Relaxed surfaces of CsSb3Si27 (Pmma)

Miller indices refer to the conventional cell with roughly a = 11.5 Å, b = 3.9 Å, c = 32.1 Å. A slab's termination, or an adsorbate's site, needn't be the most stable one. Unless it was free, the lattice is the bulk crystal's, which may come from another functional.

A (212) slab (8 Cs, 24 Sb and 216 Si atoms), relaxed in r2SCAN with the first 85 atoms held:
248
Lattice="13.8816 0 0 4.3626 32.6936 0 0 0 28.3512" pbc="T T F"
Si 5.652 4.834 12.373
Si 8.325 7.734 12.406
Si 10.981 10.585 12.416
Si 13.683 13.323 12.436
Si 2.483 16.09 12.448
Si 5.152 18.879 12.455
Si 7.833 21.648 12.467
Si 10.554 24.374 12.498
Si 13.234 27.253 12.53
Sb 15.865 30.429 12.589
Si 12.593 6.535 12.715
Si 1.432 9.155 12.724
Si 4.087 11.909 12.715
Si 6.742 14.695 12.712
Si 9.424 17.45 12.721
Si 12.111 20.202 12.734
Si 14.774 23.01 12.741
Si 3.565 25.807 12.753
Si 6.308 28.387 12.769
Sb 10.275 3.393 12.88
Cs 1.091 0.318 13.108
Cs 8.031 0.318 13.108
Sb 10.15 29.936 13.337
Si 14.117 4.942 13.448
Si 2.979 7.522 13.464
Si 5.652 10.318 13.476
Si 8.314 13.127 13.483
Si 11.002 15.879 13.495
Si 13.683 18.634 13.504
Si 16.339 21.42 13.502
Si 5.112 24.174 13.492
Si 7.833 26.793 13.501
Sb 4.561 2.9 13.627
Si 7.192 6.076 13.686
Si 9.871 8.955 13.719
Si 12.593 11.681 13.75
Si 15.274 14.45 13.761
Si 4.061 17.239 13.769
Si 6.742 20.006 13.78
Si 9.445 22.744 13.8
Si 12.101 25.594 13.811
Si 14.774 28.494 13.843
Sb 12.728 3.066 14.508
Si 8.886 4.713 14.582
Si 11.502 7.5 14.552
Si 14.204 10.154 14.556
Si 2.989 12.911 14.555
Si 5.652 15.695 14.557
Si 8.333 18.454 14.567
Si 11.028 21.202 14.583
Si 13.683 24.024 14.588
Si 16.314 26.842 14.575
Si 1.93 5.852 14.801
Si 4.561 8.669 14.787
Si 7.217 11.491 14.792
Si 9.911 14.239 14.809
Si 12.593 16.999 14.819
Si 15.255 19.783 14.821
Si 4.04 22.539 14.82
Si 6.742 25.193 14.823
Si 9.358 27.98 14.793
Sb 5.516 29.628 14.868
Si 3.47 4.199 15.532
Si 6.143 7.099 15.564
Si 8.8 9.949 15.575
Si 11.502 12.687 15.595
Si 14.183 15.454 15.607
Si 2.97 18.244 15.614
Si 5.652 21.013 15.626
Si 8.373 23.739 15.657
Si 11.052 26.618 15.689
Sb 13.683 29.794 15.748
Si 10.411 5.9 15.874
Si 13.133 8.519 15.883
Si 1.905 11.274 15.874
Si 4.561 14.06 15.871
Si 7.243 16.815 15.88
Si 9.93 19.567 15.893
Si 12.593 22.375 15.9
Si 15.266 25.172 15.911
Si 4.127 27.752 15.928
Sb 8.094 2.758 16.039
Cs 10.213 32.376 16.267
Cs 17.154 32.376 16.267
Sb 7.969 29.301 16.496
Si 12.602 6.658 8.131
Sb 10.341 30.65 8.179
Si 6.711 14.743 8.315
Si 3.612 25.816 8.311
Si 11.775 26.473 8.302
Sb 4.314 4.829 8.439
Si 4.094 12.075 8.395
Si 12.095 20.244 8.36
Si 5.853 7.02 8.478
Si 11.226 12.042 8.625
Si 6.475 21.306 8.702
Si 1.271 9.483 8.848
Si 14.07 14.415 8.879
Si 9.383 17.563 8.916
Si 4.116 18.457 8.898
Si 13.561 27.894 8.911
Si 9.779 10.314 9.046
Si 8.128 22.828 9.046
Si 14.753 23.043 9.003
Si 6.573 28.479 9.076
Cs 3.599 0.892 9.184
Si 10.824 8.174 9.245
Si 2.403 13.697 9.226
Si 4.951 16.28 9.226
Cs 11.292 0.015 9.276
Si 13.265 10.991 9.335
Si 10.313 21.897 9.325
Si 15.816 27.366 9.311
Sb 4.912 30.361 9.26
Si 14.593 7.288 9.38
Si 3.454 10.07 9.442
Si 7.631 19.304 9.381
Si 12.997 24.712 9.434
Si 8.87 28.958 9.357
Sb 12.485 4.321 9.471
Si 6.13 12.721 9.479
Si 8.716 15.376 9.459
Si 11.588 18.152 9.47
Si 14.177 20.816 9.494
Si 16.941 23.777 9.502
Si 7.462 5.945 9.641
Si 5.623 26.385 9.6
Sb 12.638 30.219 9.834
Si 2.465 5.742 10.115
Sb 6.427 3.651 10.165
Si 7.785 11.054 10.199
Si 10.448 13.738 10.195
Si 13.255 16.407 10.21
Si 15.946 19.179 10.225
Si 4.689 22.04 10.197
Si 10.274 27.234 10.157
Si 4.998 8.333 10.265
Si 7.291 24.737 10.261
Si 14.664 12.424 10.543
Si 9.45 6.76 10.57
Si 6.16 17.918 10.57
Si 17.002 28.996 10.648
Si 12.112 9.493 10.708
Si 3.64 15.019 10.697
Si 11.617 23.304 10.69
Si 9.025 20.557 10.764
Si 14.324 26.095 10.79
Sb 1.01 3.834 11.157
Si 11.109 5.308 11.389
Si 13.756 8.053 11.448
Si 2.406 10.877 11.417
Si 7.783 16.364 11.422
Si 6.735 9.359 11.543
Si 5.206 13.505 11.475
Si 10.586 19.003 11.474
Si 13.231 21.815 11.457
Si 15.943 24.592 11.506
Si 4.643 27.417 11.482
Sb 7.809 30.131 11.531
Si 4.064 6.584 11.624
Si 9.364 12.153 11.607
Si 12.057 14.875 11.595
Si 14.752 17.634 11.602
Si 3.546 20.436 11.601
Si 6.188 23.164 11.647
Si 8.953 25.83 11.57
Si 11.559 28.607 11.573
Si 3.518 9.707 16.64
Si 11.855 4.254 16.687
Si 14.679 6.94 16.71
Si 8.869 15.237 16.678
Si 14.209 20.772 16.696
Si 5.688 26.105 16.699
Si 4.993 5.48 16.768
Si 7.636 8.399 16.813
Si 6.149 12.481 16.754
Si 13.04 13.874 16.846
Si 11.519 17.99 16.775
Si 16.843 23.51 16.768
Si 10.41 11.057 16.852
Si 15.782 16.582 16.881
Si 4.524 19.425 16.873
Si 7.307 22.061 16.885
Si 9.909 24.98 16.876
Si 12.65 27.814 16.992
Sb 2.554 2.581 17.298
Si 9.162 6.863 17.606
Si 14.615 12.352 17.583
Si 6.087 17.881 17.596
Si 11.43 23.409 17.607
Si 6.587 4.071 17.727
Si 12.023 9.579 17.674
Si 3.506 15.084 17.696
Si 8.887 20.57 17.722
Si 14.157 26.162 17.744
Si 2.404 8.135 18.031
Si 13.356 5.45 18.066
Si 4.988 10.849 18.117
Si 7.799 13.627 18.083
Si 10.381 16.352 18.145
Si 13.166 19.135 18.104
Si 4.7 24.457 18.093
Si 7.233 27.22 18.075
Sb 17.267 29.064 18.118
Si 15.73 21.871 18.156
Sb 10.534 2.649 18.27
Si 4.069 6.502 18.678
Si 16.155 26.847 18.733
Si 6.588 9.12 18.824
Si 9.53 12.028 18.834
Si 2.148 13.617 18.943
Si 12.057 14.659 18.881
Si 14.908 17.53 18.871
Si 3.516 20.16 18.912
Si 6.413 22.921 18.864
Si 8.867 25.553 18.94
Si 10.531 8.303 18.971
Si 13.299 11.021 19.031
Si 4.804 16.525 19.039
Si 7.523 19.104 18.972
Si 12.882 24.606 18.977
Sb 11.253 28.635 18.992
Sb 4.828 2.58 19.138
Si 0.743 3.721 19.14
Si 7.833 5.572 19.073
Si 10.161 22.046 19.055
Si 11.333 6.135 19.312
Si 1.595 10.087 19.253
Si 6.978 15.572 19.28
Si 12.348 21.103 19.28
Si 3.002 4.455 19.352
Si 8.742 9.891 19.427
Si 14.255 15.326 19.392
Si 5.73 20.759 19.432
Si 11.06 26.205 19.529
Cs 14.273 31.086 19.55
Si 3.268 11.581 19.703
Si 8.639 17.077 19.702
Si 14.017 22.599 19.742
Sb 13.234 1.803 19.789
Si 3.901 25.784 19.897
Sb 5.468 27.968 19.876
Cs 6.604 31.775 19.931
Si 9.836 4.522 20.049
Si 6.057 7.074 20.016
Si 11.563 12.607 20.046
Si 3.047 18.11 20.08
Si 8.367 23.547 20.143

A (212) slab (8 Cs, 24 Sb and 216 Si atoms), relaxed in r2SCAN with the first 85 atoms held:
248
Lattice="13.8816 0 0 4.3626 32.6936 0 0 0 28.3512" pbc="T T F"
Si 5.652 4.834 12.373
Si 8.325 7.734 12.406
Si 10.981 10.585 12.416
Si 13.683 13.323 12.436
Si 2.483 16.09 12.448
Si 5.152 18.879 12.455
Si 7.833 21.648 12.467
Si 10.554 24.374 12.498
Si 13.234 27.253 12.53
Sb 15.865 30.429 12.589
Si 12.593 6.535 12.715
Si 1.432 9.155 12.724
Si 4.087 11.909 12.715
Si 6.742 14.695 12.712
Si 9.424 17.45 12.721
Si 12.111 20.202 12.734
Si 14.774 23.01 12.741
Si 3.565 25.807 12.753
Si 6.308 28.387 12.769
Sb 10.275 3.393 12.88
Cs 1.091 0.318 13.108
Cs 8.031 0.318 13.108
Sb 10.15 29.936 13.337
Si 14.117 4.942 13.448
Si 2.979 7.522 13.464
Si 5.652 10.318 13.476
Si 8.314 13.127 13.483
Si 11.002 15.879 13.495
Si 13.683 18.634 13.504
Si 16.339 21.42 13.502
Si 5.112 24.174 13.492
Si 7.833 26.793 13.501
Sb 4.561 2.9 13.627
Si 7.192 6.076 13.686
Si 9.871 8.955 13.719
Si 12.593 11.681 13.75
Si 15.274 14.45 13.761
Si 4.061 17.239 13.769
Si 6.742 20.006 13.78
Si 9.445 22.744 13.8
Si 12.101 25.594 13.811
Si 14.774 28.494 13.843
Sb 12.728 3.066 14.508
Si 8.886 4.713 14.582
Si 11.502 7.5 14.552
Si 14.204 10.154 14.556
Si 2.989 12.911 14.555
Si 5.652 15.695 14.557
Si 8.333 18.454 14.567
Si 11.028 21.202 14.583
Si 13.683 24.024 14.588
Si 16.314 26.842 14.575
Si 1.93 5.852 14.801
Si 4.561 8.669 14.787
Si 7.217 11.491 14.792
Si 9.911 14.239 14.809
Si 12.593 16.999 14.819
Si 15.255 19.783 14.821
Si 4.04 22.539 14.82
Si 6.742 25.193 14.823
Si 9.358 27.98 14.793
Sb 5.516 29.628 14.868
Si 3.47 4.199 15.532
Si 6.143 7.099 15.564
Si 8.8 9.949 15.575
Si 11.502 12.687 15.595
Si 14.183 15.454 15.607
Si 2.97 18.244 15.614
Si 5.652 21.013 15.626
Si 8.373 23.739 15.657
Si 11.052 26.618 15.689
Sb 13.683 29.794 15.748
Si 10.411 5.9 15.874
Si 13.133 8.519 15.883
Si 1.905 11.274 15.874
Si 4.561 14.06 15.871
Si 7.243 16.815 15.88
Si 9.93 19.567 15.893
Si 12.593 22.375 15.9
Si 15.266 25.172 15.911
Si 4.127 27.752 15.928
Sb 8.094 2.758 16.039
Cs 10.213 32.376 16.267
Cs 17.154 32.376 16.267
Sb 7.969 29.301 16.496
Si 12.601 6.653 8.135
Sb 10.345 30.645 8.176
Si 4.08 12.059 8.337
Si 3.615 25.819 8.31
Si 11.78 26.477 8.31
Sb 4.315 4.83 8.435
Si 12.098 20.249 8.376
Si 5.851 7.023 8.476
Si 6.702 14.752 8.481
Si 11.234 12.045 8.601
Si 6.489 21.305 8.735
Si 1.267 9.481 8.847
Si 14.072 14.415 8.882
Si 9.388 17.574 8.872
Si 4.105 18.477 8.873
Si 13.566 27.899 8.913
Si 9.791 10.313 9.043
Si 8.137 22.842 9.035
Si 14.756 23.048 8.995
Si 6.573 28.481 9.076
Cs 3.61 0.896 9.192
Si 10.824 8.171 9.245
Si 2.401 13.687 9.219
Si 4.921 16.299 9.247
Cs 11.294 0.044 9.306
Si 13.268 10.988 9.333
Si 10.314 21.898 9.326
Si 15.821 27.368 9.311
Sb 4.912 30.362 9.257
Si 14.592 7.285 9.376
Si 3.448 10.074 9.444
Si 7.635 19.294 9.374
Si 13 24.71 9.432
Si 8.87 28.959 9.359
Sb 12.483 4.316 9.472
Si 6.1 12.674 9.483
Si 8.76 15.39 9.469
Si 11.586 18.156 9.472
Si 14.182 20.822 9.496
Si 16.942 23.783 9.502
Si 7.46 5.946 9.637
Si 5.625 26.387 9.6
Sb 12.641 30.222 9.835
Si 2.465 5.741 10.113
Sb 6.428 3.652 10.163
Si 7.795 11.044 10.199
Si 10.464 13.721 10.195
Si 13.254 16.41 10.207
Si 15.948 19.18 10.224
Si 4.686 22.047 10.202
Si 10.274 27.237 10.16
Si 4.993 8.335 10.263
Si 7.294 24.739 10.262
Si 14.666 12.417 10.545
Si 9.447 6.759 10.568
Si 6.16 17.92 10.573
Si 17.004 28.999 10.647
Si 12.113 9.493 10.706
Si 3.627 15.008 10.7
Si 11.62 23.306 10.69
Si 9.022 20.556 10.761
Si 14.325 26.098 10.787
Sb 1.01 3.834 11.157
Si 11.107 5.309 11.39
Si 13.757 8.052 11.446
Si 2.409 10.873 11.421
Si 7.782 16.361 11.421
Si 6.733 9.356 11.543
Si 5.204 13.507 11.477
Si 10.587 19.004 11.474
Si 13.232 21.814 11.458
Si 15.941 24.593 11.506
Si 4.643 27.417 11.482
Sb 7.809 30.133 11.532
Si 4.063 6.585 11.624
Si 9.362 12.153 11.609
Si 12.059 14.877 11.595
Si 14.753 17.635 11.6
Si 3.548 20.437 11.601
Si 6.191 23.166 11.648
Si 8.955 25.831 11.571
Si 11.56 28.608 11.574
Si 3.521 9.709 16.64
Si 11.859 4.258 16.687
Si 14.682 6.944 16.709
Si 8.869 15.237 16.68
Si 14.209 20.773 16.696
Si 5.689 26.106 16.699
Si 4.993 5.479 16.768
Si 7.639 8.395 16.814
Si 10.409 11.061 16.85
Si 6.151 12.482 16.756
Si 13.039 13.876 16.847
Si 11.521 17.992 16.775
Si 16.844 23.51 16.768
Si 15.781 16.584 16.88
Si 4.523 19.425 16.871
Si 7.307 22.062 16.885
Si 9.909 24.98 16.874
Si 12.648 27.815 16.992
Sb 2.537 2.585 17.292
Si 9.167 6.86 17.611
Si 14.615 12.353 17.584
Si 6.086 17.881 17.595
Si 11.431 23.41 17.608
Si 6.584 4.066 17.728
Si 12.021 9.583 17.673
Si 3.504 15.087 17.693
Si 8.887 20.57 17.722
Si 14.158 26.164 17.743
Si 2.403 8.141 18.032
Si 13.348 5.469 18.063
Si 4.995 10.845 18.118
Si 7.804 13.623 18.085
Si 10.386 16.351 18.145
Si 13.168 19.137 18.106
Si 4.703 24.457 18.093
Si 7.237 27.218 18.075
Sb 17.276 29.065 18.12
Si 15.733 21.87 18.155
Sb 10.57 2.66 18.303
Si 4.069 6.507 18.676
Si 16.158 26.848 18.731
Si 6.603 9.122 18.824
Si 9.531 12.016 18.829
Si 2.147 13.621 18.943
Si 12.059 14.657 18.881
Si 14.91 17.53 18.869
Si 3.519 20.162 18.909
Si 6.418 22.924 18.865
Si 8.873 25.553 18.937
Si 10.52 8.32 18.975
Si 13.294 11.027 19.031
Si 4.805 16.525 19.037
Si 7.52 19.106 18.972
Si 12.88 24.612 18.98
Sb 11.251 28.639 18.989
Sb 4.814 2.575 19.131
Si 0.738 3.745 19.132
Si 7.835 5.566 19.075
Si 10.161 22.047 19.056
Si 3.001 4.46 19.348
Si 11.326 6.158 19.322
Si 1.589 10.089 19.254
Si 6.979 15.567 19.28
Si 12.347 21.101 19.285
Si 14.257 15.326 19.391
Si 5.732 20.762 19.428
Si 8.744 9.892 19.493
Si 11.065 26.208 19.532
Cs 14.272 31.052 19.564
Si 3.266 11.581 19.691
Si 8.636 17.076 19.693
Si 14.015 22.6 19.735
Sb 13.205 1.837 19.801
Si 3.901 25.783 19.898
Sb 5.472 27.965 19.878
Cs 6.577 31.772 19.913
Si 6.06 7.074 20.004
Si 11.558 12.607 20.044
Si 9.839 4.533 20.073
Si 3.051 18.109 20.074
Si 8.372 23.548 20.144

A (310) slab (8 Cs, 24 Sb and 216 Si atoms), relaxed in r2SCAN with the first 93 atoms held:
248
Lattice="16.3829 0 0 0 32.0522 0 0 0 26.9278" pbc="T T F"
Sb 7.782 2.97 11.54
Cs 5.419 0 11.912
Sb 3.056 29.082 12.285
Si 11.5 4.6 12.542
Si 0.63 4.283 12.595
Si 6.143 4.6 12.648
Si 3.357 7.133 12.591
Si 14.286 7.133 12.599
Si 8.822 7.326 12.595
Si 0.63 9.877 12.595
Si 6.07 9.929 12.573
Si 11.573 9.929 12.616
Si 3.348 12.631 12.582
Si 8.822 12.617 12.595
Si 14.295 12.631 12.607
Si 6.088 15.332 12.591
Si 11.556 15.332 12.599
Si 0.63 15.361 12.595
Si 8.822 18.035 12.595
Si 3.364 18.068 12.599
Si 14.279 18.068 12.591
Si 0.63 20.786 12.595
Si 6.109 20.766 12.613
Si 11.534 20.766 12.576
Si 3.398 23.464 12.633
Si 8.822 23.534 12.595
Si 14.245 23.464 12.557
Si 0.63 26.034 12.595
Si 6.13 26.293 12.635
Si 11.513 26.293 12.555
Sb 8.822 29.418 12.595
Sb 14.588 29.082 12.905
Cs 12.224 0 13.277
Sb 9.861 2.97 13.65
Si 1.935 5.759 13.92
Si 4.667 8.588 13.922
Si 1.956 11.286 13.942
Si 10.154 19.421 13.948
Si 12.875 22.123 13.938
Si 1.922 27.452 13.907
Sb 15.627 2.634 13.96
Si 12.936 5.759 14
Si 7.435 6.018 13.96
Si 15.627 8.519 13.96
Si 10.203 8.588 13.998
Si 7.435 11.267 13.96
Si 12.915 11.286 13.979
Si 4.701 13.984 13.956
Si 10.17 13.984 13.964
Si 15.627 14.017 13.96
Si 1.978 16.72 13.964
Si 7.435 16.691 13.96
Si 12.893 16.72 13.956
Si 4.717 19.421 13.972
Si 15.627 19.435 13.96
Si 1.996 22.123 13.982
Si 7.435 22.175 13.96
Si 15.627 24.726 13.96
Si 4.708 24.919 13.964
Si 10.162 24.919 13.956
Si 12.949 27.452 14.013
Si 7.435 27.769 13.96
Sb 5.01 2.97 14.27
Cs 2.647 0 14.643
Sb 0.283 29.082 15.015
Si 14.241 4.283 15.325
Si 8.728 4.6 15.272
Si 0.585 7.133 15.322
Si 11.514 7.133 15.329
Si 6.049 7.326 15.325
Si 3.298 9.929 15.304
Si 8.801 9.929 15.347
Si 14.241 9.877 15.325
Si 0.576 12.631 15.313
Si 6.049 12.617 15.325
Si 11.522 12.631 15.338
Si 3.315 15.332 15.321
Si 8.783 15.332 15.329
Si 14.241 15.361 15.325
Si 6.049 18.035 15.325
Si 0.592 18.068 15.329
Si 11.507 18.068 15.321
Si 3.337 20.766 15.344
Si 8.762 20.766 15.307
Si 14.241 20.786 15.325
Si 6.049 23.534 15.325
Si 11.473 23.464 15.287
Si 14.241 26.034 15.325
Si 8.74 26.293 15.285
Sb 6.049 29.418 15.325
Si 3.371 4.6 15.378
Si 0.626 23.464 15.363
Si 3.358 26.293 15.365
Si 12.85 5.619 8.224
Si 2.42 6.272 8.348
Si 10.679 19.881 8.431
Si 5.197 25.167 8.354
Si 10.694 25.235 8.422
Sb 16.318 3.227 8.55
Si 12.552 10.907 8.466
Si 9.83 13.628 8.465
Si 7.059 16.312 8.453
Si 15.231 18.884 8.461
Si 1.674 27.012 8.455
Cs 8.909 0.073 8.619
Sb 5.448 3.3 8.551
Sb 11.184 3.47 8.623
Si 1.49 10.783 8.55
Si 15.163 13.432 8.596
Si 2.543 17.37 8.663
Si 2.762 22.864 8.756
Si 5.337 20.039 9.036
Si 6.967 21.615 8.975
Si 6.882 26.727 9.034
Si 12.24 26.898 9.014
Si 7.029 5.119 9.062
Si 4.006 7.82 9.062
Si 11.035 9.259 9.09
Si 8.255 12.085 9.089
Si 5.425 14.829 9.139
Si 13.623 17.326 9.101
Si 12.267 21.441 9.114
Si 0.076 25.453 9.143
Si 16.313 9.183 9.159
Cs 14.841 31.802 9.38
Si 3.48 4.634 9.671
Si 14.46 4.558 9.72
Si 3.476 26.081 9.712
Sb 11.636 29.22 9.692
Si 11.765 7.135 9.764
Si 3.277 9.906 9.829
Si 8.914 9.968 9.827
Si 0.61 12.614 9.814
Si 11.496 12.566 9.81
Si 6.124 12.711 9.836
Si 8.76 15.289 9.796
Si 3.269 15.471 9.82
Si 0.593 17.983 9.822
Si 6.168 18.014 9.844
Si 11.551 18.154 9.815
Si 14.32 20.6 9.813
Si 8.945 20.724 9.831
Si 3.316 20.863 9.825
Si 0.731 23.351 9.808
Si 8.997 26.149 9.81
Si 14.349 26.208 9.848
Si 9.14 4.522 9.891
Si 0.79 7.125 9.873
Si 6.112 7.116 9.886
Si 14.217 9.967 9.867
Si 14.407 15.264 9.871
Si 11.547 23.547 9.857
Si 6.1 23.587 9.863
Sb 6.488 29.043 9.96
Sb 1.089 29.015 10.065
Sb 1.815 2.878 10.698
Sb 12.798 2.966 10.975
Si 4.718 11.286 11.148
Si 10.18 16.683 11.134
Si 4.739 27.516 11.128
Si 10.241 6.086 11.212
Si 7.461 8.61 11.151
Si 15.625 11.291 11.248
Si 12.895 13.949 11.178
Si 1.995 13.984 11.185
Si 4.73 16.77 11.238
Si 1.989 19.417 11.179
Si 7.53 19.393 11.218
Si 15.622 22.085 11.159
Si 4.766 22.174 11.244
Si 10.143 22.191 11.228
Si 2.127 24.78 11.203
Si 7.519 24.876 11.233
Si 12.945 24.853 11.237
Si 10.148 27.696 11.176
Si 4.71 5.789 11.269
Si 15.705 5.793 11.256
Si 2.026 8.537 11.295
Si 12.984 8.525 11.257
Si 10.234 11.298 11.306
Si 7.499 14.021 11.298
Si 15.677 16.692 11.272
Si 12.905 19.406 11.284
Si 15.743 27.511 11.265
Sb 11.618 29.108 15.558
Sb 1.404 2.983 16.328
Sb 7 3.056 16.456
Si 15.498 5.749 16.661
Si 10.132 5.807 16.744
Si 1.915 8.584 16.694
Si 12.845 8.551 16.703
Si 10.261 11.241 16.747
Si 15.65 11.166 16.691
Si 4.588 11.387 16.706
Si 7.376 14.012 16.713
Si 12.79 14.042 16.738
Si 1.961 14.051 16.721
Si 4.624 16.727 16.729
Si 10.047 16.744 16.712
Si 15.686 16.681 16.729
Si 7.467 19.339 16.729
Si 12.826 19.516 16.726
Si 10.19 22.078 16.69
Si 4.584 22.267 16.721
Si 2.026 24.844 16.711
Si 12.695 24.915 16.728
Si 7.312 25.012 16.665
Si 15.345 27.544 16.686
Si 4.649 27.645 16.745
Si 4.734 6.023 16.791
Si 7.404 8.62 16.788
Si 1.824 19.508 16.759
Si 15.612 22.063 16.752
Si 9.964 27.527 16.809
Cs 9.502 0.157 16.905
Sb 12.872 2.71 16.868
Si 2.492 17.391 17.435
Si 6.655 21.438 17.416
Si 12.234 5.046 17.514
Si 8.027 6.514 17.518
Si 5.271 9.295 17.485
Si 13.588 11.969 17.455
Si 9.457 13.294 17.505
Si 5.234 14.624 17.495
Si 14.898 18.748 17.466
Si 13.513 22.842 17.458
Si 1.079 26.862 17.459
Si 8.253 23.055 17.607
Si 0.941 4.924 17.844
Sb 7.788 28.77 17.753
Cs 15.535 31.871 17.842
Si 13.749 6.728 17.899
Si 1.158 10.454 17.878
Sb 13.246 28.552 17.932
Si 3.677 7.707 18.043
Si 12.02 10.342 18.048
Si 10.986 14.952 17.979
Si 9.288 18.578 18.007
Sb 2.6 28.793 17.962
Si 3.617 13.025 18.111
Si 0.988 15.739 18.129
Si 11.916 21.225 18.101
Si 3.748 23.976 18.098
Si 6.238 26.544 18.119
Si 6.367 4.97 18.173
Si 0.105 20.36 18.18
Si 11.578 26.406 18.302
Cs 3.933 26.32 20.848

A (111) slab (6 Cs, 18 Sb and 162 Si atoms), relaxed in r2SCAN with the first 67 atoms held:
186
Lattice="12.1359 0 0 1.2476 32.2634 0 0 0 27.2573" pbc="T T F"
Si 10.038 11.509 11.715
Si 6.437 22.433 11.744
Si 5.78 7.332 11.851
Si 2.15 18.336 11.88
Si 3.97 14.241 12.029
Sb 10.661 29.752 11.958
Sb 8.011 3.11 12.126
Si 12.471 25.212 12.053
Si 11.881 10.109 12.182
Si 8.247 21.015 12.198
Si 1.584 5.895 12.324
Si 10.038 16.898 12.335
Si 6.338 27.731 12.32
Si 5.768 12.795 12.476
Si 2.104 23.698 12.481
Si 7.548 8.709 12.613
Si 3.97 19.623 12.648
Si 3.346 4.361 12.748
Si 11.857 15.477 12.791
Si 8.276 26.505 12.839
Si 1.556 11.387 12.946
Si 10.038 22.346 12.961
Sb 10.817 3.002 13.07
Si 9.414 7.384 13.096
Si 5.789 18.196 13.104
Cs 6.068 0 13.174
Si 7.594 14.068 13.244
Si 3.97 24.88 13.253
Sb 2.567 29.262 13.278
Si 3.346 9.918 13.387
Si 11.828 20.876 13.402
Si 5.107 5.759 13.509
Si 1.526 16.786 13.557
Si 10.038 27.903 13.6
Si 9.414 12.64 13.7
Si 5.835 23.554 13.736
Si 11.279 8.565 13.867
Si 7.616 19.468 13.873
Si 7.046 4.532 14.028
Si 3.346 15.366 14.014
Si 11.799 26.368 14.024
Si 5.136 11.249 14.15
Si 1.502 22.155 14.166
Sb 5.373 29.153 14.222
Si 0.912 7.051 14.296
Si 9.414 18.022 14.319
Sb 2.722 2.511 14.39
Si 11.233 13.927 14.468
Si 7.604 24.931 14.497
Si 6.947 9.83 14.604
Si 3.346 20.755 14.633
Si 8.79 5.874 14.777
Si 5.166 16.645 14.781
Si 1.602 27.445 14.808
Si 0.924 12.513 14.928
Si 9.414 23.485 14.947
Cs 12.76 32.053 15.005
Si 2.722 8.358 15.063
Si 11.212 19.329 15.082
Si 10.534 4.397 15.202
Si 6.97 15.197 15.229
Si 3.346 25.969 15.233
Si 8.79 11.088 15.377
Si 5.189 22.012 15.406
Si 4.532 6.911 15.513
Si 0.903 17.915 15.542
Sb 9.414 29.331 15.619
Sb 10.171 5.477 7.995
Si 6.698 27.258 8.292
Si 6.254 8.48 8.354
Si 2.693 19.369 8.492
Si 4.751 14.111 8.562
Si 1.051 24.974 8.558
Sb 12.495 29.997 8.615
Si 2.373 6.065 8.724
Si 10.529 16.661 8.831
Sb 0.421 4.195 9.084
Sb 3.012 29.49 9.072
Cs 9.273 32.247 9.101
Si 3.234 12.013 9.19
Si 6.939 18.582 9.201
Si 10.49 7.775 9.338
Si 8.351 8.775 9.281
Si 0.851 11.407 9.298
Si 6.93 13.663 9.253
Si 9.316 22.253 9.33
Si 11.675 22.922 9.258
Si 3.231 24.468 9.259
Si 4.814 19.576 9.418
Si 5.521 25.364 9.433
Si 8.893 27.238 9.433
Si 4.315 5.167 9.591
Si 9.191 14.615 9.561
Si 12.635 16.156 9.557
Si 6.331 6.455 9.73
Si 4.854 10.19 9.674
Si 1.164 21.08 9.712
Si 2.569 17.345 9.79
Si 11.14 28.206 9.933
Si 10.931 12.869 10.009
Si 12.468 9.12 10.102
Si 8.748 20.006 10.128
Si 7.342 23.797 10.067
Si 8.374 5.139 10.151
Si 4.429 15.797 10.239
Sb 7.121 29.044 10.228
Si 12.91 26.626 10.285
Si 6.474 11.71 10.507
Si 2.797 22.555 10.549
Si 2.109 7.514 10.59
Si 10.537 18.412 10.557
Sb 4.427 2.981 10.798
Cs 1.16 0.739 10.895
Si 12.548 14.265 10.882
Si 8.875 25.356 10.889
Si 8.224 10.29 10.997
Si 6.352 17.094 11.005
Si 4.616 21.215 11.016
Si 2.746 27.783 10.997
Si 10.053 6.373 11.172
Si 2.24 12.837 11.255
Si 10.692 23.865 11.295
Si 3.971 8.794 11.386
Si 12.413 19.696 11.409
Si 11.81 4.85 11.491
Si 4.611 26.336 11.477
Si 8.194 15.595 11.553
Si 2.75 13.841 15.702
Si 11.339 24.708 15.674
Si 10.689 9.767 15.845
Si 7.028 20.619 15.869
Si 0.267 5.596 15.973
Si 8.712 16.579 16.001
Si 4.885 27.418 16.114
Si 6.292 8.23 16.23
Si 0.958 23.143 16.249
Sb 6.677 3.193 16.274
Si 4.59 12.35 16.256
Si 2.702 19.153 16.264
Si 2.007 4.037 16.376
Si 10.54 15.155 16.369
Si 6.825 26.156 16.467
Si 8.156 6.981 16.694
Si 0.434 11.015 16.702
Si 4.466 17.745 16.738
Si 8.912 21.903 16.691
Si 8.861 27.176 16.786
Si 6.515 13.646 17.016
Si 2.853 24.391 16.976
Sb 12.969 28.662 17.006
Si 2.225 9.425 17.111
Si 12.141 16.563 17.244
Si 10.686 20.309 17.151
Sb 10.329 2.827 17.308
Si 3.546 5.633 17.269
Si 8.377 12.106 17.459
Si 4.745 22.968 17.486
Si 9.79 8.424 17.55
Si 6.109 19.239 17.569
Cs 4.255 0.71 17.731
Si 10.459 13.271 17.699
Si 1.757 14.826 17.693
Si 6.772 24.195 17.672
Si 10.162 25.473 17.654
Si 6.109 9.873 17.825
Si 1.627 7.202 17.901
Si 10.11 18.061 17.946
Si 2.488 20.77 17.877
Si 12.342 26.297 17.914
Si 7.655 5.082 17.968
Si 11.417 6.605 18.014
Si 4.027 15.782 17.984
Sb 0.93 2.427 18.059
Si 3.991 10.869 18.054
Si 7.733 17.422 18.064
Si 12.475 21.735 18.089
Si 5.378 4.371 18.317
Sb 3.477 28.071 18.261
Si 12.57 12.772 18.42
Si 8.819 23.56 18.471
Si 6.2 15.329 18.697
Si 8.229 10.101 18.751
Si 4.62 20.957 18.794
Si 2.253 25.715 18.836
Si 9.879 4.793 18.926
Cs 12.378 31.845 19.48
